Relaxed surfaces of Zr6ZnIn5 (Cmmm)

Miller indices refer to the conventional cell with roughly a = 4.4 Å, b = 13.3 Å, c = 8.8 Å. A slab's termination, or an adsorbate's site, needn't be the most stable one. Unless it was free, the lattice is the bulk crystal's, which may come from another functional.

A (010) slab (10 In, 2 Zn and 12 Zr atoms), relaxed in RPBE:
24
Lattice="4.4599 0 0 0 8.9119 0 0 0 26.1587" pbc="T T F"
In 0 0 7.423
In 0 4.456 7.385
Zr 2.23 2.154 7.608
Zr 2.23 6.758 7.608
Zn 2.23 0 9.698
In 2.23 4.456 9.675
Zr 0 2.138 9.76
Zr 0 6.774 9.76
In 0 0 11.937
Zr 2.23 2.191 11.95
In 0 4.456 11.948
Zr 2.23 6.721 11.95
In 2.23 0 14.222
Zr 0 2.191 14.209
In 2.23 4.456 14.21
Zr 0 6.721 14.209
Zr 2.23 2.138 16.399
Zr 2.23 6.774 16.399
Zn 0 0 16.461
In 0 4.456 16.484
Zr 0 2.154 18.551
Zr 0 6.758 18.551
In 2.23 0 18.735
In 2.23 4.456 18.773

A (010) slab with H added as an adsorbate (1 H, 20 In, 4 Zn and 24 Zr atoms), relaxed in RPBE with the first 32 atoms held:
49
Lattice="-8.9197 0 0 -4.4599 -8.9119 0 0 0 26.1587" pbc="T T F"
In -8.92 -4.456 6.135
In -4.46 -4.456 6.135
In -4.46 0 6.173
In 0 0 6.173
Zr -11.15 -6.758 6.358
Zr -6.69 -6.758 6.358
Zr -6.69 -2.154 6.358
Zr -2.23 -2.154 6.358
In -6.69 -4.456 8.425
In -2.23 -4.456 8.425
Zn -6.69 0 8.448
Zn -2.23 0 8.448
Zr -8.92 -6.774 8.51
Zr -4.46 -6.774 8.51
Zr -8.92 -2.138 8.51
Zr -4.46 -2.138 8.51
Zr -11.15 -6.721 10.7
Zr -6.69 -6.721 10.7
In -8.92 -4.456 10.698
In -4.46 -4.456 10.698
Zr -6.69 -2.191 10.7
Zr -2.23 -2.191 10.7
In -4.46 0 10.687
In 0 0 10.687
Zr -8.92 -6.721 12.959
Zr -4.46 -6.721 12.959
In -6.69 -4.456 12.96
In -2.23 -4.456 12.96
Zr -8.92 -2.191 12.959
Zr -4.46 -2.191 12.959
In -6.69 0 12.972
In -2.23 0 12.972
Zn -4.46 0 15.118
Zr -11.145 -6.79 15.163
Zr -6.694 -6.791 15.164
In -8.92 -4.48 15.245
In -4.46 -4.431 15.245
Zr -6.685 -2.12 15.163
Zr -2.233 -2.119 15.164
Zn 0 0.001 15.167
Zr -8.919 -6.921 17.333
Zr -4.457 -6.707 17.318
Zr -8.918 -2.204 17.318
Zr -4.458 -1.992 17.332
In -6.529 -8.91 17.475
In -11.148 -4.455 17.516
In -6.688 -4.456 17.514
In -6.848 0 17.473
H -4.457 -0.002 18.065

A (010) slab with H added as an adsorbate (1 H, 20 In, 4 Zn and 24 Zr atoms), relaxed in RPBE with the first 32 atoms held:
49
Lattice="-8.9197 0 0 -4.4599 -8.9119 0 0 0 26.1587" pbc="T T F"
In -8.92 -4.456 6.135
In -4.46 -4.456 6.135
In -4.46 0 6.173
In 0 0 6.173
Zr -11.15 -6.758 6.358
Zr -6.69 -6.758 6.358
Zr -6.69 -2.154 6.358
Zr -2.23 -2.154 6.358
In -6.69 -4.456 8.425
In -2.23 -4.456 8.425
Zn -6.69 0 8.448
Zn -2.23 0 8.448
Zr -8.92 -6.774 8.51
Zr -4.46 -6.774 8.51
Zr -8.92 -2.138 8.51
Zr -4.46 -2.138 8.51
Zr -11.15 -6.721 10.7
Zr -6.69 -6.721 10.7
In -8.92 -4.456 10.698
In -4.46 -4.456 10.698
Zr -6.69 -2.191 10.7
Zr -2.23 -2.191 10.7
In -4.46 0 10.687
In 0 0 10.687
Zr -8.92 -6.721 12.959
Zr -4.46 -6.721 12.959
In -6.69 -4.456 12.96
In -2.23 -4.456 12.96
Zr -8.92 -2.191 12.959
Zr -4.46 -2.191 12.959
In -6.69 0 12.972
In -2.23 0 12.972
Zr -2.23 -2.128 15.13
Zr -11.15 -6.798 15.152
Zr -6.69 -6.783 15.158
In -8.93 -4.46 15.242
In -4.45 -4.46 15.242
Zr -6.69 -2.138 15.172
Zn -4.456 -0.007 15.204
Zn -0.004 -0.007 15.204
H -2.23 -2.137 17.16
Zr -8.939 -6.783 17.308
Zr -4.441 -6.783 17.308
Zr -8.995 -2.152 17.308
Zr -4.385 -2.152 17.308
In -6.69 -4.446 17.521
In -6.69 -0.041 17.506
In -6.69 -8.769 17.614
In -11.15 -4.608 17.595

A (010) slab with OH added as an adsorbate (1 H, 20 In, 1 O, 4 Zn and 24 Zr atoms), relaxed in RPBE with the first 32 atoms held:
50
Lattice="-8.9197 0 0 -4.4599 -8.9119 0 0 0 26.1587" pbc="T T F"
In -8.92 -4.456 6.135
In -4.46 -4.456 6.135
In -4.46 0 6.173
In 0 0 6.173
Zr -11.15 -6.758 6.358
Zr -6.69 -6.758 6.358
Zr -6.69 -2.154 6.358
Zr -2.23 -2.154 6.358
In -6.69 -4.456 8.425
In -2.23 -4.456 8.425
Zn -6.69 0 8.448
Zn -2.23 0 8.448
Zr -8.92 -6.774 8.51
Zr -4.46 -6.774 8.51
Zr -8.92 -2.138 8.51
Zr -4.46 -2.138 8.51
Zr -11.15 -6.721 10.7
Zr -6.69 -6.721 10.7
In -8.92 -4.456 10.698
In -4.46 -4.456 10.698
Zr -6.69 -2.191 10.7
Zr -2.23 -2.191 10.7
In -4.46 0 10.687
In 0 0 10.687
Zr -8.92 -6.721 12.959
Zr -4.46 -6.721 12.959
In -6.69 -4.456 12.96
In -2.23 -4.456 12.96
Zr -8.92 -2.191 12.959
Zr -4.46 -2.191 12.959
In -6.69 0 12.972
In -2.23 0 12.972
Zr -6.687 -2.148 15.136
Zr -2.233 -2.149 15.136
Zn -8.92 -8.901 15.183
Zn -4.46 -8.902 15.223
Zr -11.152 -6.768 15.165
Zr -6.686 -6.768 15.167
In -8.92 -4.462 15.21
In -4.46 -4.486 15.272
Zr -8.92 -6.761 17.275
Zr -8.92 -2.162 17.287
Zr -4.46 -2.124 17.28
In -6.683 -0.012 17.434
In -2.238 -0.013 17.433
In -11.12 -4.417 17.492
In -6.721 -4.416 17.492
Zr -4.461 -6.729 17.679
O -4.471 -6.645 19.611
H -4.506 -6.369 20.534

A (010) slab with OH added as an adsorbate (1 H, 20 In, 1 O, 4 Zn and 24 Zr atoms), relaxed in RPBE with the first 32 atoms held:
50
Lattice="-8.9197 0 0 -4.4599 -8.9119 0 0 0 26.1587" pbc="T T F"
In -8.92 -4.456 6.135
In -4.46 -4.456 6.135
In -4.46 0 6.173
In 0 0 6.173
Zr -11.15 -6.758 6.358
Zr -6.69 -6.758 6.358
Zr -6.69 -2.154 6.358
Zr -2.23 -2.154 6.358
In -6.69 -4.456 8.425
In -2.23 -4.456 8.425
Zn -6.69 0 8.448
Zn -2.23 0 8.448
Zr -8.92 -6.774 8.51
Zr -4.46 -6.774 8.51
Zr -8.92 -2.138 8.51
Zr -4.46 -2.138 8.51
Zr -11.15 -6.721 10.7
Zr -6.69 -6.721 10.7
In -8.92 -4.456 10.698
In -4.46 -4.456 10.698
Zr -6.69 -2.191 10.7
Zr -2.23 -2.191 10.7
In -4.46 0 10.687
In 0 0 10.687
Zr -8.92 -6.721 12.959
Zr -4.46 -6.721 12.959
In -6.69 -4.456 12.96
In -2.23 -4.456 12.96
Zr -8.92 -2.191 12.959
Zr -4.46 -2.191 12.959
In -6.69 0 12.972
In -2.23 0 12.972
Zn -8.919 0 15.14
Zn -4.46 0 15.08
Zr -11.167 -6.764 15.177
Zr -6.671 -6.763 15.176
In -4.459 -4.487 15.238
In -8.919 -4.425 15.238
Zr -6.707 -2.148 15.177
Zr -2.211 -2.148 15.176
Zr -8.917 -6.632 17.335
Zr -4.457 -2.28 17.335
Zr -4.46 -6.906 17.369
Zr -8.92 -2.006 17.369
In -6.381 0 17.353
In -2.535 0 17.35
In -11.147 -4.455 17.558
In -6.687 -4.457 17.558
O 0 0 18.541
H -0.068 0 19.511

A (010) slab (20 In, 4 Zn and 24 Zr atoms), relaxed in RPBE with the first 32 atoms held:
48
Lattice="-8.9197 0 0 -4.4599 -8.9119 0 0 0 26.1587" pbc="T T F"
In -8.92 -4.456 6.135
In -4.46 -4.456 6.135
In -4.46 0 6.173
In 0 0 6.173
Zr -11.15 -6.758 6.358
Zr -6.69 -6.758 6.358
Zr -6.69 -2.154 6.358
Zr -2.23 -2.154 6.358
In -6.69 -4.456 8.425
In -2.23 -4.456 8.425
Zn -6.69 0 8.448
Zn -2.23 0 8.448
Zr -8.92 -6.774 8.51
Zr -4.46 -6.774 8.51
Zr -8.92 -2.138 8.51
Zr -4.46 -2.138 8.51
Zr -11.15 -6.721 10.7
Zr -6.69 -6.721 10.7
In -8.92 -4.456 10.698
In -4.46 -4.456 10.698
Zr -6.69 -2.191 10.7
Zr -2.23 -2.191 10.7
In -4.46 0 10.687
In 0 0 10.687
Zr -8.92 -6.721 12.959
Zr -4.46 -6.721 12.959
In -6.69 -4.456 12.96
In -2.23 -4.456 12.96
Zr -8.92 -2.191 12.959
Zr -4.46 -2.191 12.959
In -6.69 0 12.972
In -2.23 0 12.972
Zr -11.149 -6.774 15.151
Zr -6.691 -6.775 15.151
In -8.92 -4.456 15.235
In -4.46 -4.456 15.234
Zr -6.69 -2.137 15.151
Zr -2.23 -2.137 15.151
Zn -4.46 0 15.209
Zn 0 0 15.21
Zr -8.92 -6.764 17.302
Zr -4.461 -6.763 17.301
Zr -8.92 -2.153 17.302
Zr -4.46 -2.152 17.301
In -6.689 -4.458 17.517
In -2.232 -4.458 17.517
In -6.692 -0.002 17.481
In -2.229 -0.002 17.481

A (010) slab with N added as an adsorbate (20 In, 1 N, 4 Zn and 24 Zr atoms), relaxed in RPBE with the first 32 atoms held:
49
Lattice="-8.9197 0 0 -4.4599 -8.9119 0 0 0 26.1587" pbc="T T F"
In -8.92 -4.456 6.135
In -4.46 -4.456 6.135
In -4.46 0 6.173
In 0 0 6.173
Zr -11.15 -6.758 6.358
Zr -6.69 -6.758 6.358
Zr -6.69 -2.154 6.358
Zr -2.23 -2.154 6.358
In -6.69 -4.456 8.425
In -2.23 -4.456 8.425
Zn -6.69 0 8.448
Zn -2.23 0 8.448
Zr -8.92 -6.774 8.51
Zr -4.46 -6.774 8.51
Zr -8.92 -2.138 8.51
Zr -4.46 -2.138 8.51
Zr -11.15 -6.721 10.7
Zr -6.69 -6.721 10.7
In -8.92 -4.456 10.698
In -4.46 -4.456 10.698
Zr -6.69 -2.191 10.7
Zr -2.23 -2.191 10.7
In -4.46 0 10.687
In 0 0 10.687
Zr -8.92 -6.721 12.959
Zr -4.46 -6.721 12.959
In -6.69 -4.456 12.96
In -2.23 -4.456 12.96
Zr -8.92 -2.191 12.959
Zr -4.46 -2.191 12.959
In -6.69 0 12.972
In -2.23 0 12.972
Zr -11.15 -6.782 15.145
Zr -6.69 -6.791 15.163
In -8.932 -4.461 15.245
In -4.448 -4.461 15.245
Zr -6.69 -2.136 15.158
Zr -2.23 -2.11 15.16
Zn -4.457 -0.005 15.21
Zn -0.003 -0.005 15.21
Zr -8.943 -6.784 17.322
Zr -4.436 -6.784 17.322
Zr -9.058 -2.159 17.359
Zr -4.321 -2.159 17.359
N -2.23 -2.214 17.429
In -6.69 -4.451 17.495
In -6.69 -0.028 17.464
In -6.69 -8.698 17.72
In -11.15 -4.698 17.744

A (010) slab with N added as an adsorbate (20 In, 1 N, 4 Zn and 24 Zr atoms), relaxed in RPBE with the first 32 atoms held:
49
Lattice="-8.9197 0 0 -4.4599 -8.9119 0 0 0 26.1587" pbc="T T F"
In -8.92 -4.456 6.135
In -4.46 -4.456 6.135
In -4.46 0 6.173
In 0 0 6.173
Zr -11.15 -6.758 6.358
Zr -6.69 -6.758 6.358
Zr -6.69 -2.154 6.358
Zr -2.23 -2.154 6.358
In -6.69 -4.456 8.425
In -2.23 -4.456 8.425
Zn -6.69 0 8.448
Zn -2.23 0 8.448
Zr -8.92 -6.774 8.51
Zr -4.46 -6.774 8.51
Zr -8.92 -2.138 8.51
Zr -4.46 -2.138 8.51
Zr -11.15 -6.721 10.7
Zr -6.69 -6.721 10.7
In -8.92 -4.456 10.698
In -4.46 -4.456 10.698
Zr -6.69 -2.191 10.7
Zr -2.23 -2.191 10.7
In -4.46 0 10.687
In 0 0 10.687
Zr -8.92 -6.721 12.959
Zr -4.46 -6.721 12.959
In -6.69 -4.456 12.96
In -2.23 -4.456 12.96
Zr -8.92 -2.191 12.959
Zr -4.46 -2.191 12.959
In -6.69 0 12.972
In -2.23 0 12.972
Zn -4.451 0 15.097
Zn 0 0 15.077
Zr -11.141 -6.777 15.179
Zr -6.693 -6.777 15.18
Zr -6.681 -2.135 15.178
Zr -2.233 -2.135 15.179
In -4.457 -4.509 15.254
In -8.917 -4.403 15.254
Zr -8.914 -6.657 17.337
Zr -4.454 -2.255 17.336
In -6.42 0 17.45
In -2.478 0 17.44
Zr -4.443 -7.088 17.462
In -11.145 -4.457 17.546
In -6.686 -4.456 17.546
Zr -8.903 -1.824 17.462
N -8.882 0 18.336

A (010) slab (10 In, 2 Zn and 12 Zr atoms), relaxed in r2SCAN:
24
Lattice="4.41 0 0 0 8.771 0 0 0 26.042" pbc="T T F"
In 0 4.386 7.428
In 0 0 7.468
Zr 2.205 2.123 7.576
Zr 2.205 6.648 7.576
Zn 2.205 0 9.669
Zr 0 2.113 9.738
In 2.205 4.386 9.653
Zr 0 6.658 9.738
In 0 0 11.889
Zr 2.205 2.157 11.904
In 0 4.386 11.906
Zr 2.205 6.614 11.904
Zr 0 2.157 14.138
In 2.205 4.386 14.136
Zr 0 6.614 14.138
In 2.205 0 14.153
Zr 2.205 2.113 16.304
Zr 2.205 6.658 16.304
Zn 0 0 16.373
In 0 4.386 16.389
Zr 0 2.123 18.466
Zr 0 6.648 18.466
In 2.205 0 18.574
In 2.205 4.386 18.614

A (132) slab (25 In, 5 Zn and 30 Zr atoms), relaxed in r2SCAN:
60
Lattice="9.3636 0 0 -3.1325 10.7656 0 0 0 25.253" pbc="T T F"
In -1.622 9.86 7.333
In 1.604 9.875 7.337
In 1.552 4.479 7.367
In 4.68 4.495 7.372
In 7.811 4.496 7.381
Zr -0.014 1.763 7.609
Zr 3.126 1.794 7.622
Zr 6.255 1.781 7.602
Zr 6.228 7.221 7.647
Zr 0.044 7.233 7.69
Zr 3.086 7.246 7.659
Zn 4.683 9.891 7.695
Zr 0.018 10.632 10.049
Zr 3.095 10.638 10.043
In 1.562 2.651 10.093
In 4.693 2.653 10.098
In 7.8 2.657 10.097
Zr 0.003 5.378 10.137
Zr 3.107 5.36 10.1
Zr 6.255 5.353 10.133
In -1.536 7.999 10.137
Zn 1.568 8.018 10.109
In 4.639 8.03 10.094
Zr 6.235 10.669 10.069
In 1.583 0.854 12.627
In 4.69 0.858 12.626
In 7.798 0.863 12.626
Zr -0.006 3.595 12.637
Zn -1.558 6.241 12.626
In 1.537 6.262 12.595
Zr 0.003 8.87 12.577
Zr 3.105 8.901 12.587
Zr 6.254 8.887 12.616
Zr 3.143 3.581 12.666
Zr 6.245 3.612 12.676
In 4.711 6.22 12.658
Zn 4.68 4.464 15.144
In 7.784 4.484 15.116
Zr -0.007 7.129 15.12
Zr 6.245 7.104 15.116
Zr 0.013 1.814 15.184
Zr 3.153 1.844 15.21
Zr 6.23 1.85 15.204
In 1.609 4.453 15.159
Zr 3.141 7.122 15.153
In -1.552 9.825 15.156
In 1.555 9.829 15.155
In 4.686 9.831 15.16
Zn 1.565 2.591 17.558
Zr 3.162 5.237 17.594
Zr 6.204 5.249 17.563
Zr 0.02 5.261 17.606
Zr -3.101 10.719 17.644
Zr 3.122 10.688 17.631
Zr -0.007 10.701 17.651
In 4.644 2.607 17.916
In 7.87 2.623 17.92
In -1.563 7.986 17.872
In 1.568 7.987 17.881
In 4.696 8.003 17.886

A (100) slab (25 In, 5 Zn and 30 Zr atoms), relaxed in r2SCAN:
60
Lattice="8.771 0 0 0 13.2541 0 0 0 23.8201" pbc="T T F"
In 0 2.212 7.437
In 4.386 2.213 7.405
In 4.386 6.627 7.406
In 0 11.042 7.437
In 4.386 11.041 7.405
Zr 2.137 0 7.568
Zr 6.634 0 7.568
Zr 2.149 4.45 7.554
Zr 6.622 4.45 7.554
Zr 2.149 8.804 7.554
Zr 6.622 8.804 7.554
Zn 0 6.627 7.714
Zn 0 0 9.636
In 4.386 4.405 9.642
In 4.386 8.849 9.642
In 4.386 0 9.663
Zr 2.145 2.187 9.73
Zr 6.626 2.187 9.73
In 0 4.452 9.703
Zr 2.154 6.627 9.74
Zr 6.617 6.627 9.74
In 0 8.802 9.703
Zr 2.145 11.068 9.73
Zr 6.626 11.068 9.73
Zr 2.093 0 11.91
Zr 6.678 0 11.91
In 0 2.182 11.91
In 4.386 2.183 11.91
Zr 2.176 4.432 11.91
Zr 6.595 4.432 11.91
Zn 0 6.627 11.91
In 4.386 6.627 11.91
Zr 2.176 8.822 11.91
Zr 6.595 8.822 11.91
In 0 11.072 11.91
In 4.386 11.071 11.91
Zr 2.145 2.187 14.09
Zr 6.626 2.187 14.09
In 0 4.452 14.117
Zr 2.154 6.627 14.08
Zr 6.617 6.627 14.08
In 0 8.802 14.117
Zr 2.145 11.068 14.09
Zr 6.626 11.068 14.09
Zn 0 0 14.184
In 4.386 0 14.157
In 4.386 4.405 14.178
In 4.386 8.849 14.178
Zn 0 6.627 16.106
Zr 2.137 0 16.252
Zr 6.634 0 16.252
Zr 2.149 4.45 16.266
Zr 6.622 4.45 16.266
Zr 2.149 8.804 16.266
Zr 6.622 8.804 16.266
In 0 2.212 16.383
In 4.386 2.213 16.415
In 4.386 6.627 16.414
In 0 11.042 16.383
In 4.386 11.041 16.415

A (001) slab (10 In, 2 Zn and 12 Zr atoms), relaxed in r2SCAN with the first 12 atoms held:
24
Lattice="4.41 0 0 2.205 6.6271 0 0 0 30.2975" pbc="T T F"
Zr 0 0 11.764
Zr 2.205 2.191 11.782
Zr 4.41 4.437 11.782
In 2.205 0 14.026
In 4.41 2.207 14.026
In 2.205 4.42 14.026
Zr 0 0 16.289
Zr 2.205 2.191 16.271
Zr 4.41 4.437 16.271
Zn 2.205 0 18.412
In 4.41 2.161 18.412
In 2.205 4.466 18.412
Zr 0 0 7.602
Zr 2.205 2.173 7.553
Zr 4.41 4.454 7.553
Zn 2.205 0 9.641
In 4.41 2.171 9.646
In 2.205 4.457 9.646
Zr 0 0 20.564
Zr 2.205 2.192 20.578
Zr 4.41 4.435 20.578
In 2.205 0 22.749
In 4.41 2.21 22.743
In 2.205 4.417 22.743
